Relaxed surfaces of TaW3 (Immm)

Miller indices refer to the conventional cell with roughly a = 3.2 Å, b = 4.5 Å, c = 9.1 Å. A slab's termination, or an adsorbate's site, needn't be the most stable one. Unless it was free, the lattice is the bulk crystal's, which may come from another functional.

A (112) slab (4 Ta and 12 W atoms), relaxed in RPBE:
16
Lattice="5.3523 0 0 0.9699 5.4994 0 0 0 21.7739" pbc="T T F"
Ta 4.373 2.073 7.464
W 1.495 0.673 7.57
W 1.89 3.425 7.555
W 4.885 4.826 7.551
W 5.331 0.016 9.725
W 2.926 1.371 9.746
W 0.512 2.747 9.748
Ta 3.414 4.117 9.743
Ta 1.462 0.697 12.031
W 4.364 2.067 12.026
W 1.951 3.442 12.028
W 4.898 4.798 12.049
W 2.987 1.389 14.219
W 3.382 4.141 14.204
W 6.314 5.487 14.223
Ta 0.503 2.741 14.31

A (112) slab with H added as an adsorbate (1 H, 8 Ta and 24 W atoms), relaxed in RPBE with the first 16 atoms held:
33
Lattice="-4.3825 5.4994 0 -6.3222 -5.4994 0 0 0 21.7739" pbc="T T F"
Ta -7.301 -3.427 6.214
Ta -6.331 2.073 6.214
W -4.432 -2.075 6.305
W -6.79 -0.673 6.301
W -1.437 -0.673 6.301
W -9.21 0.673 6.32
W -3.858 0.673 6.32
W -3.463 3.425 6.305
W -5.81 -2.752 8.498
Ta -8.26 -1.383 8.493
Ta -2.908 -1.383 8.493
W -5.373 0.016 8.475
W -0.021 0.016 8.475
W -7.779 1.371 8.496
W -2.427 1.371 8.496
W -4.84 2.747 8.498
W -7.31 -3.435 10.777
W -4.373 -2.059 10.788
W -6.779 -0.699 10.802
W -1.423 -0.706 10.799
Ta -9.242 0.697 10.785
Ta -3.89 0.696 10.788
W -6.338 2.07 10.779
W -3.401 3.442 10.78
W -8.287 -1.363 12.957
W -2.925 -1.377 12.976
W -5.366 0.002 12.98
W -7.703 1.364 12.967
W -2.357 1.392 12.967
W -4.39 5.488 12.974
Ta -5.828 -2.769 13.081
Ta -4.85 2.747 13.063
H -4.604 -1.352 14.106

A (112) slab with H added as an adsorbate (1 H, 8 Ta and 24 W atoms), relaxed in RPBE with the first 16 atoms held:
33
Lattice="-4.3825 5.4994 0 -6.3222 -5.4994 0 0 0 21.7739" pbc="T T F"
Ta -7.301 -3.427 6.214
Ta -6.331 2.073 6.214
W -4.432 -2.075 6.305
W -6.79 -0.673 6.301
W -1.437 -0.673 6.301
W -9.21 0.673 6.32
W -3.858 0.673 6.32
W -3.463 3.425 6.305
W -5.81 -2.752 8.498
Ta -8.26 -1.383 8.493
Ta -2.908 -1.383 8.493
W -5.373 0.016 8.475
W -0.021 0.016 8.475
W -7.779 1.371 8.496
W -2.427 1.371 8.496
W -4.84 2.747 8.498
W -7.314 -3.427 10.775
W -4.373 -2.057 10.783
W -6.783 -0.698 10.8
W -1.426 -0.703 10.806
Ta -9.243 0.699 10.784
Ta -3.891 0.698 10.788
W -6.344 2.065 10.781
W -3.403 3.442 10.785
W -8.289 -1.359 12.961
W -2.94 -1.375 12.961
W -5.371 0.003 12.993
W -0.005 -0.004 12.973
W -7.718 1.391 12.973
W -2.36 1.411 12.99
Ta -5.827 -2.758 13.06
Ta -4.864 2.769 13.06
H -3.611 0.106 14.018

A (112) slab with H added as an adsorbate (1 H, 8 Ta and 24 W atoms), relaxed in RPBE with the first 16 atoms held:
33
Lattice="-4.3825 5.4994 0 -6.3222 -5.4994 0 0 0 21.7739" pbc="T T F"
Ta -7.301 -3.427 6.214
Ta -6.331 2.073 6.214
W -4.432 -2.075 6.305
W -6.79 -0.673 6.301
W -1.437 -0.673 6.301
W -9.21 0.673 6.32
W -3.858 0.673 6.32
W -3.463 3.425 6.305
W -5.81 -2.752 8.498
Ta -8.26 -1.383 8.493
Ta -2.908 -1.383 8.493
W -5.373 0.016 8.475
W -0.021 0.016 8.475
W -7.779 1.371 8.496
W -2.427 1.371 8.496
W -4.84 2.747 8.498
W -7.31 -3.436 10.777
W -4.374 -2.057 10.783
W -6.779 -0.705 10.798
W -1.424 -0.695 10.803
Ta -9.24 0.698 10.783
Ta -3.889 0.695 10.788
W -6.342 2.068 10.782
W -3.402 3.44 10.784
W -2.926 -1.388 12.949
W -8.285 -1.352 12.953
W -5.361 -0.016 13
W -0.009 -0.003 12.974
W -7.719 1.384 12.973
W -2.359 1.38 12.999
Ta -5.823 -2.753 13.065
Ta -4.85 2.755 13.057
H -4.084 1.179 14.044

A (112) slab with Cl added as an adsorbate (1 Cl, 8 Ta and 24 W atoms), relaxed in RPBE with the first 16 atoms held:
33
Lattice="-4.3825 5.4994 0 -6.3222 -5.4994 0 0 0 21.7739" pbc="T T F"
Ta -7.301 -3.427 6.214
Ta -6.331 2.073 6.214
W -4.432 -2.075 6.305
W -6.79 -0.673 6.301
W -1.437 -0.673 6.301
W -9.21 0.673 6.32
W -3.858 0.673 6.32
W -3.463 3.425 6.305
W -5.81 -2.752 8.498
Ta -8.26 -1.383 8.493
Ta -2.908 -1.383 8.493
W -5.373 0.016 8.475
W -0.021 0.016 8.475
W -7.779 1.371 8.496
W -2.427 1.371 8.496
W -4.84 2.747 8.498
W -7.306 -3.435 10.775
W -4.372 -2.058 10.774
W -6.773 -0.705 10.791
W -1.428 -0.701 10.806
Ta -9.243 0.691 10.793
Ta -3.892 0.701 10.78
W -6.345 2.061 10.771
W -3.407 3.442 10.801
W -2.947 -1.359 12.947
W -8.241 -1.38 12.967
W -5.357 0 12.969
W -0.039 0.032 13.002
W -2.348 1.332 12.962
W -7.705 1.395 12.957
Ta -5.818 -2.755 13.052
Ta -4.878 2.711 13.101
Cl -3.67 4.101 14.96

A (112) slab with Cl added as an adsorbate (1 Cl, 8 Ta and 24 W atoms), relaxed in RPBE with the first 16 atoms held:
33
Lattice="-4.3825 5.4994 0 -6.3222 -5.4994 0 0 0 21.7739" pbc="T T F"
Ta -7.301 -3.427 6.214
Ta -6.331 2.073 6.214
W -4.432 -2.075 6.305
W -6.79 -0.673 6.301
W -1.437 -0.673 6.301
W -9.21 0.673 6.32
W -3.858 0.673 6.32
W -3.463 3.425 6.305
W -5.81 -2.752 8.498
Ta -8.26 -1.383 8.493
Ta -2.908 -1.383 8.493
W -5.373 0.016 8.475
W -0.021 0.016 8.475
W -7.779 1.371 8.496
W -2.427 1.371 8.496
W -4.84 2.747 8.498
W -7.302 -3.436 10.769
W -4.372 -2.051 10.781
W -6.784 -0.71 10.789
W -1.421 -0.695 10.802
Ta -9.239 0.7 10.774
Ta -3.89 0.696 10.806
W -6.338 2.067 10.785
W -3.402 3.435 10.787
W -8.285 -1.345 12.933
W -2.906 -1.422 12.952
W -5.37 -0.037 13.005
W -7.731 1.39 12.959
W -2.329 1.37 13.01
W -4.39 5.489 12.966
Ta -5.822 -2.749 13.053
Ta -4.846 2.773 13.093
Cl -4.113 1.217 14.975

A (112) slab with Cl added as an adsorbate (1 Cl, 8 Ta and 24 W atoms), relaxed in RPBE with the first 16 atoms held:
33
Lattice="-4.3825 5.4994 0 -6.3222 -5.4994 0 0 0 21.7739" pbc="T T F"
Ta -7.301 -3.427 6.214
Ta -6.331 2.073 6.214
W -4.432 -2.075 6.305
W -6.79 -0.673 6.301
W -1.437 -0.673 6.301
W -9.21 0.673 6.32
W -3.858 0.673 6.32
W -3.463 3.425 6.305
W -5.81 -2.752 8.498
Ta -8.26 -1.383 8.493
Ta -2.908 -1.383 8.493
W -5.373 0.016 8.475
W -0.021 0.016 8.475
W -7.779 1.371 8.496
W -2.427 1.371 8.496
W -4.84 2.747 8.498
W -7.305 -3.422 10.762
W -4.369 -2.048 10.791
W -6.789 -0.696 10.787
W -1.429 -0.703 10.817
Ta -9.241 0.695 10.774
Ta -3.888 0.695 10.808
W -6.341 2.066 10.784
W -3.404 3.434 10.785
Ta -5.831 -2.766 13.038
W -8.288 -1.364 12.951
W -2.922 -1.417 12.99
W -10.69 -0.013 12.961
W -5.407 0.009 12.999
W -7.722 1.397 12.965
W -2.334 1.436 12.996
Ta -4.864 2.791 13.076
Cl -3.607 0.132 14.89

A (112) slab with Cl added as an adsorbate (1 Cl, 8 Ta and 24 W atoms), relaxed in RPBE with the first 16 atoms held:
33
Lattice="-4.3825 5.4994 0 -6.3222 -5.4994 0 0 0 21.7739" pbc="T T F"
Ta -7.301 -3.427 6.214
Ta -6.331 2.073 6.214
W -4.432 -2.075 6.305
W -6.79 -0.673 6.301
W -1.437 -0.673 6.301
W -9.21 0.673 6.32
W -3.858 0.673 6.32
W -3.463 3.425 6.305
W -5.81 -2.752 8.498
Ta -8.26 -1.383 8.493
Ta -2.908 -1.383 8.493
W -5.373 0.016 8.475
W -0.021 0.016 8.475
W -7.779 1.371 8.496
W -2.427 1.371 8.496
W -4.84 2.747 8.498
W -7.315 -3.428 10.776
W -4.372 -2.054 10.779
W -6.772 -0.717 10.812
W -1.426 -0.703 10.801
Ta -9.247 0.715 10.796
Ta -3.889 0.704 10.779
W -6.344 2.061 10.777
W -3.405 3.449 10.776
W -8.296 -1.361 12.94
W -2.94 -1.357 12.922
W -2.367 1.395 12.943
W -5.362 0.001 12.961
W -7.711 1.378 12.965
W -4.389 5.483 12.963
Ta -4.851 2.75 13.062
Ta -5.818 -2.755 13.3
Cl -5.718 -2.871 15.644

A (001) slab (2 Ta and 6 W atoms), relaxed in RPBE with the first 4 atoms held:
8
Lattice="3.2251 0 0 0 4.5588 0 0 0 21.7808" pbc="T T F"
Ta 0 0 6.211
W 1.613 2.279 6.323
W 1.613 0 8.514
W 0 2.279 8.452
W 0 0 10.77
Ta 1.613 2.279 10.783
W 1.613 0 12.95
W 0 2.279 13.017

A (001) slab with H added as an adsorbate (1 H, 8 Ta and 24 W atoms), relaxed in RPBE with the first 16 atoms held:
33
Lattice="6.4501 4.5588 0 -6.4501 4.5588 0 0 0 21.7808" pbc="T T F"
W -3.225 2.279 6.276
W 0 2.279 6.276
W 3.225 2.279 6.276
W -4.838 4.559 6.339
W -1.613 4.559 6.339
W 1.613 4.559 6.339
W 4.838 4.559 6.339
W 0 6.838 6.276
W 0 0 8.514
Ta -1.613 2.279 8.514
Ta 1.613 2.279 8.514
W -3.225 4.559 8.514
W 0 4.559 8.514
W 3.225 4.559 8.514
Ta -1.613 6.838 8.514
Ta 1.613 6.838 8.514
W -3.222 2.277 10.833
W 0.003 2.282 10.834
W 3.222 2.282 10.834
W -4.837 4.56 10.788
W -1.612 4.556 10.779
W 1.613 4.561 10.783
W 4.837 4.556 10.779
W -0.003 6.836 10.833
W -1.611 2.281 12.963
W 1.613 2.291 12.971
W -1.614 6.84 12.963
W 1.613 6.813 12.957
Ta -3.221 4.541 13.098
Ta -0.007 4.55 13.085
Ta 3.233 4.551 13.085
Ta -0.003 9.1 13.098
H -4.837 5.362 14.168

A (001) slab with H added as an adsorbate (1 H, 8 Ta and 24 W atoms), relaxed in RPBE with the first 16 atoms held:
33
Lattice="6.4501 4.5588 0 -6.4501 4.5588 0 0 0 21.7808" pbc="T T F"
W -3.225 2.279 6.276
W 0 2.279 6.276
W 3.225 2.279 6.276
W -4.838 4.559 6.339
W -1.613 4.559 6.339
W 1.613 4.559 6.339
W 4.838 4.559 6.339
W 0 6.838 6.276
W 0 0 8.514
Ta -1.613 2.279 8.514
Ta 1.613 2.279 8.514
W -3.225 4.559 8.514
W 0 4.559 8.514
W 3.225 4.559 8.514
Ta -1.613 6.838 8.514
Ta 1.613 6.838 8.514
W 0.001 2.283 10.83
W 3.225 2.283 10.837
W -4.834 4.561 10.779
W -1.616 4.561 10.779
W 1.61 4.56 10.781
W 4.84 4.56 10.781
W -0.001 6.841 10.83
W 3.225 6.834 10.835
W -1.59 2.282 12.962
W 1.614 2.287 12.986
W -1.614 6.846 12.986
W 1.59 6.84 12.962
Ta -3.225 4.532 13.07
Ta -0.001 4.554 13.084
Ta 3.225 4.603 13.076
Ta 0.001 9.113 13.084
H -3.225 6.32 14.072

A (001) slab with H added as an adsorbate (1 H, 8 Ta and 24 W atoms), relaxed in RPBE with the first 16 atoms held:
33
Lattice="6.4501 4.5588 0 -6.4501 4.5588 0 0 0 21.7808" pbc="T T F"
Ta 0 0 6.211
Ta -3.225 4.559 6.211
Ta 0 4.559 6.211
Ta 3.225 4.559 6.211
W -1.613 2.279 6.323
W 1.613 2.279 6.323
W -1.613 6.838 6.323
W 1.613 6.838 6.323
W -3.225 2.279 8.452
W 0 2.279 8.452
W 3.225 2.279 8.452
W -4.838 4.559 8.514
W -1.613 4.559 8.514
W 1.613 4.559 8.514
W 4.838 4.559 8.514
W 0 6.838 8.452
Ta -1.609 2.279 10.783
Ta 1.609 2.279 10.783
W -3.226 4.555 10.765
W 0 4.561 10.768
W 3.226 4.555 10.765
Ta -1.613 6.836 10.783
Ta 1.613 6.836 10.783
W 0 9.116 10.772
W -1.623 4.55 12.948
W 1.623 4.55 12.948
W -3.231 2.291 13.016
W 0 2.307 13.021
W 3.231 2.291 13.016
W -4.822 4.549 12.967
W 4.822 4.549 12.967
W 0 6.798 13.016
H 0 0.618 14.013

A (001) slab with Cl added as an adsorbate (1 Cl, 8 Ta and 24 W atoms), relaxed in RPBE with the first 16 atoms held:
33
Lattice="6.4501 4.5588 0 -6.4501 4.5588 0 0 0 21.7808" pbc="T T F"
W -3.225 2.279 6.276
W 0 2.279 6.276
W 3.225 2.279 6.276
W -4.838 4.559 6.339
W -1.613 4.559 6.339
W 1.613 4.559 6.339
W 4.838 4.559 6.339
W 0 6.838 6.276
W 0 0 8.514
Ta -1.613 2.279 8.514
Ta 1.613 2.279 8.514
W -3.225 4.559 8.514
W 0 4.559 8.514
W 3.225 4.559 8.514
Ta -1.613 6.838 8.514
Ta 1.613 6.838 8.514
W -3.223 2.283 10.83
W 0.004 2.277 10.836
W 3.221 2.277 10.836
W -4.838 4.565 10.8
W -1.609 4.554 10.769
W 1.613 4.558 10.783
W 4.834 4.554 10.769
W -0.002 6.842 10.83
W -1.619 2.289 12.951
W 1.613 2.328 12.992
W -1.606 6.848 12.951
W 1.613 6.794 12.954
Ta -3.193 4.538 13.109
Ta -0.012 4.549 13.074
Ta 3.237 4.549 13.074
Ta 6.418 4.538 13.109
Cl -4.838 5.33 15.005

A (001) slab with Cl added as an adsorbate (1 Cl, 8 Ta and 24 W atoms), relaxed in RPBE with the first 16 atoms held:
33
Lattice="6.4501 4.5588 0 -6.4501 4.5588 0 0 0 21.7808" pbc="T T F"
W -3.225 2.279 6.276
W 0 2.279 6.276
W 3.225 2.279 6.276
W -4.838 4.559 6.339
W -1.613 4.559 6.339
W 1.613 4.559 6.339
W 4.838 4.559 6.339
W 0 6.838 6.276
W 0 0 8.514
Ta -1.613 2.279 8.514
Ta 1.613 2.279 8.514
W -3.225 4.559 8.514
W 0 4.559 8.514
W 3.225 4.559 8.514
Ta -1.613 6.838 8.514
Ta 1.613 6.838 8.514
W -3.232 2.284 10.816
W 0 2.278 10.85
W 3.232 2.284 10.816
W -4.841 4.567 10.784
W -1.612 4.554 10.784
W 1.612 4.554 10.784
W 4.841 4.567 10.784
W 0 6.838 10.83
W -1.636 6.846 12.949
W 1.636 6.846 12.949
W -1.63 2.3 12.996
W 1.63 2.3 12.996
Ta -3.221 4.549 13.065
Ta 3.221 4.549 13.065
Ta 0 4.624 13.09
Ta 0 9.073 13.107
Cl 0 1.819 14.954

A (001) slab with Cl added as an adsorbate (1 Cl, 8 Ta and 24 W atoms), relaxed in RPBE with the first 16 atoms held:
33
Lattice="6.4501 4.5588 0 -6.4501 4.5588 0 0 0 21.7808" pbc="T T F"
W -3.225 2.279 6.276
W 0 2.279 6.276
W 3.225 2.279 6.276
W -4.838 4.559 6.339
W -1.613 4.559 6.339
W 1.613 4.559 6.339
W 4.838 4.559 6.339
W 0 6.838 6.276
W 0 0 8.514
Ta -1.613 2.279 8.514
Ta 1.613 2.279 8.514
W -3.225 4.559 8.514
W 0 4.559 8.514
W 3.225 4.559 8.514
Ta -1.613 6.838 8.514
Ta 1.613 6.838 8.514
W -3.23 2.286 10.835
W 0.005 2.273 10.835
W -4.838 4.559 10.796
W -1.601 4.559 10.761
W 1.613 4.559 10.79
W 4.826 4.559 10.761
W -3.23 6.832 10.835
W 0.005 6.845 10.835
W -1.613 2.279 12.953
W 1.613 2.305 12.987
W -1.613 6.838 12.953
W 1.613 6.812 12.987
Ta -3.159 4.559 13.09
Ta 0.001 4.559 13.067
Ta 3.224 4.559 13.067
Ta 6.384 4.559 13.09
Cl -4.838 4.559 15.037

A (001) slab with Cl added as an adsorbate (1 Cl, 8 Ta and 24 W atoms), relaxed in RPBE with the first 16 atoms held:
33
Lattice="6.4501 4.5588 0 -6.4501 4.5588 0 0 0 21.7808" pbc="T T F"
W -3.225 2.279 6.276
W 0 2.279 6.276
W 3.225 2.279 6.276
W -4.838 4.559 6.339
W -1.613 4.559 6.339
W 1.613 4.559 6.339
W 4.838 4.559 6.339
W 0 6.838 6.276
W 0 0 8.514
Ta -1.613 2.279 8.514
Ta 1.613 2.279 8.514
W -3.225 4.559 8.514
W 0 4.559 8.514
W 3.225 4.559 8.514
Ta -1.613 6.838 8.514
Ta 1.613 6.838 8.514
W -3.225 2.279 10.825
W 0 2.254 10.844
W 3.225 2.279 10.825
W -4.838 4.559 10.777
W -1.607 4.559 10.784
W 1.607 4.559 10.784
W 4.838 4.559 10.777
W 0 6.863 10.844
W -1.619 2.279 12.958
W 1.619 2.279 12.958
Ta -3.213 4.559 13.046
Ta 3.213 4.559 13.046
W -1.619 6.838 12.958
W 1.619 6.838 12.958
Ta 0 4.559 13.066
Ta 0 0 13.316
Cl 0 0 15.671

A (112) slab with N added as an adsorbate (1 N, 8 Ta and 24 W atoms), relaxed in RPBE with the first 16 atoms held:
33
Lattice="-4.3825 5.4994 0 -6.3222 -5.4994 0 0 0 21.7739" pbc="T T F"
Ta -7.301 -3.427 6.214
Ta -6.331 2.073 6.214
W -4.432 -2.075 6.305
W -6.79 -0.673 6.301
W -1.437 -0.673 6.301
W -9.21 0.673 6.32
W -3.858 0.673 6.32
W -3.463 3.425 6.305
W -5.81 -2.752 8.498
Ta -8.26 -1.383 8.493
Ta -2.908 -1.383 8.493
W -5.373 0.016 8.475
W -0.021 0.016 8.475
W -7.779 1.371 8.496
W -2.427 1.371 8.496
W -4.84 2.747 8.498
W -4.399 -2.063 10.745
W -7.316 -3.446 10.793
W -6.783 -0.703 10.798
W -1.427 -0.697 10.781
Ta -9.218 0.702 10.751
Ta -3.891 0.695 10.804
W -6.343 2.084 10.796
W -3.404 3.44 10.8
Ta -5.819 -2.753 13.034
W -8.305 -1.387 12.957
W -2.959 -1.379 13.006
W -10.694 -0.008 13.003
W -5.361 0.005 12.973
W -7.736 1.386 12.956
W -2.395 1.401 13.022
Ta -4.846 2.742 13.126
N -1.475 -0.701 14.101

A (112) slab with N added as an adsorbate (1 N, 8 Ta and 24 W atoms), relaxed in RPBE with the first 16 atoms held:
33
Lattice="-4.3825 5.4994 0 -6.3222 -5.4994 0 0 0 21.7739" pbc="T T F"
Ta -7.301 -3.427 6.214
Ta -6.331 2.073 6.214
W -4.432 -2.075 6.305
W -6.79 -0.673 6.301
W -1.437 -0.673 6.301
W -9.21 0.673 6.32
W -3.858 0.673 6.32
W -3.463 3.425 6.305
W -5.81 -2.752 8.498
Ta -8.26 -1.383 8.493
Ta -2.908 -1.383 8.493
W -5.373 0.016 8.475
W -0.021 0.016 8.475
W -7.779 1.371 8.496
W -2.427 1.371 8.496
W -4.84 2.747 8.498
W -7.287 -3.422 10.745
W -4.375 -2.041 10.789
W -6.808 -0.702 10.764
W -1.421 -0.701 10.823
Ta -9.244 0.695 10.777
Ta -3.892 0.699 10.819
W -6.348 2.072 10.795
W -3.402 3.421 10.789
W -8.287 -1.312 12.973
W -2.94 -1.323 12.962
W -5.632 -0.098 13.005
W -7.751 1.433 12.982
W -2.111 1.529 13.014
W -4.357 5.44 12.989
Ta -5.786 -2.801 13.072
Ta -4.842 2.702 13.072
N -3.846 0.67 13.375

A (112) slab with N added as an adsorbate (1 N, 8 Ta and 24 W atoms), relaxed in RPBE with the first 16 atoms held:
33
Lattice="-4.3825 5.4994 0 -6.3222 -5.4994 0 0 0 21.7739" pbc="T T F"
Ta -7.301 -3.427 6.214
Ta -6.331 2.073 6.214
W -4.432 -2.075 6.305
W -6.79 -0.673 6.301
W -1.437 -0.673 6.301
W -9.21 0.673 6.32
W -3.858 0.673 6.32
W -3.463 3.425 6.305
W -5.81 -2.752 8.498
Ta -8.26 -1.383 8.493
Ta -2.908 -1.383 8.493
W -5.373 0.016 8.475
W -0.021 0.016 8.475
W -7.779 1.371 8.496
W -2.427 1.371 8.496
W -4.84 2.747 8.498
W -7.313 -3.434 10.777
W -4.376 -2.065 10.781
W -6.783 -0.689 10.808
W -1.424 -0.705 10.814
Ta -9.25 0.693 10.768
Ta -3.886 0.697 10.79
W -6.345 2.068 10.778
W -3.389 3.445 10.771
Ta -5.811 -2.744 13.036
W -8.293 -1.362 12.952
W -2.947 -1.296 13.013
W -5.316 -0.055 12.97
W -10.691 -0.001 12.96
W -7.71 1.409 13.039
W -2.356 1.378 12.99
Ta -4.865 2.769 13.114
N -6.596 2.56 14.166

A (001) slab with N added as an adsorbate (1 N, 8 Ta and 24 W atoms), relaxed in RPBE with the first 16 atoms held:
33
Lattice="6.4501 4.5588 0 -6.4501 4.5588 0 0 0 21.7808" pbc="T T F"
W -3.225 2.279 6.276
W 0 2.279 6.276
W 3.225 2.279 6.276
W -4.838 4.559 6.339
W -1.613 4.559 6.339
W 1.613 4.559 6.339
W 4.838 4.559 6.339
W 0 6.838 6.276
W 0 0 8.514
Ta -1.613 2.279 8.514
Ta 1.613 2.279 8.514
W -3.225 4.559 8.514
W 0 4.559 8.514
W 3.225 4.559 8.514
Ta -1.613 6.838 8.514
Ta 1.613 6.838 8.514
W 0 2.279 10.816
W -1.611 4.543 10.792
W 1.611 4.543 10.792
W -4.839 4.574 10.792
W 4.839 4.574 10.792
W -3.191 6.838 10.811
W 3.191 6.838 10.811
W 0 6.838 10.854
W -1.629 2.279 13.021
W 1.629 2.279 13.021
W -1.6 6.838 12.977
W 1.6 6.838 12.977
Ta 0 0.014 13.116
Ta 0 4.545 13.116
Ta -3.225 4.559 13.064
Ta 3.225 4.559 13.064
N 0 2.279 14.129

A (001) slab with N added as an adsorbate (1 N, 8 Ta and 24 W atoms), relaxed in RPBE with the first 16 atoms held:
33
Lattice="6.4501 4.5588 0 -6.4501 4.5588 0 0 0 21.7808" pbc="T T F"
Ta 0 0 6.211
Ta -3.225 4.559 6.211
Ta 0 4.559 6.211
Ta 3.225 4.559 6.211
W -1.613 2.279 6.323
W 1.613 2.279 6.323
W -1.613 6.838 6.323
W 1.613 6.838 6.323
W -3.225 2.279 8.452
W 0 2.279 8.452
W 3.225 2.279 8.452
W -4.838 4.559 8.514
W -1.613 4.559 8.514
W 1.613 4.559 8.514
W 4.838 4.559 8.514
W 0 6.838 8.452
W 0.031 4.559 10.741
W 6.419 4.559 10.741
Ta -1.614 2.292 10.794
Ta 1.614 2.267 10.794
W -3.225 4.559 10.753
W 3.225 4.559 10.779
Ta -1.614 6.826 10.794
Ta 1.614 6.851 10.794
W 1.634 4.559 12.944
W 4.816 4.559 12.944
W 0 2.279 13.009
W -4.871 4.559 12.991
W -1.579 4.559 12.991
W 0 6.838 13.009
W 3.225 2.292 13.056
W 3.225 6.826 13.056
N -3.225 4.559 14.075

A (112) slab with O added as an adsorbate (1 O, 8 Ta and 24 W atoms), relaxed in RPBE with the first 16 atoms held:
33
Lattice="-4.3825 5.4994 0 -6.3222 -5.4994 0 0 0 21.7739" pbc="T T F"
Ta -7.301 -3.427 6.214
Ta -6.331 2.073 6.214
W -4.432 -2.075 6.305
W -6.79 -0.673 6.301
W -1.437 -0.673 6.301
W -9.21 0.673 6.32
W -3.858 0.673 6.32
W -3.463 3.425 6.305
W -5.81 -2.752 8.498
Ta -8.26 -1.383 8.493
Ta -2.908 -1.383 8.493
W -5.373 0.016 8.475
W -0.021 0.016 8.475
W -7.779 1.371 8.496
W -2.427 1.371 8.496
W -4.84 2.747 8.498
W -7.31 -3.429 10.798
W -4.369 -2.049 10.774
W -6.77 -0.701 10.803
W -1.428 -0.704 10.809
Ta -9.245 0.704 10.785
Ta -3.889 0.702 10.776
W -6.342 2.066 10.778
W -3.409 3.432 10.783
W -2.956 -1.357 12.935
W -8.324 -1.288 12.933
W -5.339 0.006 12.975
W -7.715 1.391 12.963
W -2.349 1.402 13.035
W -4.359 5.442 13
Ta -5.82 -2.745 13.117
Ta -4.839 2.736 13.067
O -6.977 -4.04 14.247

A (010) slab with O added as an adsorbate (1 O, 8 Ta and 24 W atoms), relaxed in RPBE with the first 16 atoms held:
33
Lattice="6.4501 0 0 0 9.1327 0 0 0 21.7383" pbc="T T F"
Ta 0 0 6.188
Ta 3.225 0 6.188
W 1.613 2.347 6.314
W 4.838 2.347 6.314
W 0 4.566 6.262
W 3.225 4.566 6.262
W 1.613 6.786 6.314
W 4.838 6.786 6.314
W 1.613 0 8.443
W 4.838 0 8.443
W 0 2.261 8.47
W 3.225 2.261 8.47
Ta 1.613 4.566 8.51
Ta 4.838 4.566 8.51
W 0 6.872 8.47
W 3.225 6.872 8.47
Ta 0 0 10.732
Ta 3.225 0 10.731
W 1.612 2.311 10.784
W 4.838 2.311 10.784
W 0 4.566 10.811
W 3.225 4.566 10.765
W 1.612 6.822 10.784
W 4.838 6.822 10.784
W 3.225 2.226 12.935
W 3.225 6.906 12.935
W 1.592 0 12.97
W 4.858 0 12.97
W 0 2.172 12.971
W 0 6.961 12.971
Ta 1.634 4.566 13.089
Ta 4.817 4.566 13.089
O 0 4.566 14.278

A (001) slab with O added as an adsorbate (1 O, 8 Ta and 24 W atoms), relaxed in RPBE with the first 16 atoms held:
33
Lattice="6.4501 4.5588 0 -6.4501 4.5588 0 0 0 21.7808" pbc="T T F"
W -3.225 2.279 6.276
W 0 2.279 6.276
W 3.225 2.279 6.276
W -4.838 4.559 6.339
W -1.613 4.559 6.339
W 1.613 4.559 6.339
W 4.838 4.559 6.339
W 0 6.838 6.276
W 0 0 8.514
Ta -1.613 2.279 8.514
Ta 1.613 2.279 8.514
W -3.225 4.559 8.514
W 0 4.559 8.514
W 3.225 4.559 8.514
Ta -1.613 6.838 8.514
Ta 1.613 6.838 8.514
W -3.217 2.282 10.834
W 0 2.279 10.835
W 3.225 2.279 10.835
W -4.838 4.561 10.795
W -1.613 4.554 10.773
W 1.612 4.556 10.781
W 4.838 4.554 10.773
W -0.008 6.84 10.835
W 1.612 6.766 12.943
W -1.614 2.281 12.961
W 1.612 2.312 12.991
W -1.612 6.84 12.961
Ta -0.007 4.542 13.065
Ta 3.231 4.543 13.065
Ta -6.433 4.561 13.123
Ta -3.243 4.561 13.122
O -4.838 5.211 14.285

A (001) slab with O added as an adsorbate (1 O, 8 Ta and 24 W atoms), relaxed in RPBE with the first 16 atoms held:
33
Lattice="6.4501 4.5588 0 -6.4501 4.5588 0 0 0 21.7808" pbc="T T F"
W -3.225 2.279 6.276
W 0 2.279 6.276
W 3.225 2.279 6.276
W -4.838 4.559 6.339
W -1.613 4.559 6.339
W 1.613 4.559 6.339
W 4.838 4.559 6.339
W 0 6.838 6.276
W 0 0 8.514
Ta -1.613 2.279 8.514
Ta 1.613 2.279 8.514
W -3.225 4.559 8.514
W 0 4.559 8.514
W 3.225 4.559 8.514
Ta -1.613 6.838 8.514
Ta 1.613 6.838 8.514
W -3.225 2.287 10.841
W 0 2.272 10.841
W -4.838 4.559 10.784
W -1.595 4.559 10.763
W 1.613 4.559 10.793
W 4.82 4.559 10.763
W -3.225 6.831 10.841
W 0 6.846 10.841
W -1.613 2.279 12.973
W 1.613 2.297 12.997
W -1.613 6.838 12.973
W 1.613 6.821 12.997
Ta -3.199 4.559 13.097
Ta 0.018 4.559 13.057
Ta 3.207 4.559 13.057
Ta 6.424 4.559 13.097
O -4.838 4.559 14.289
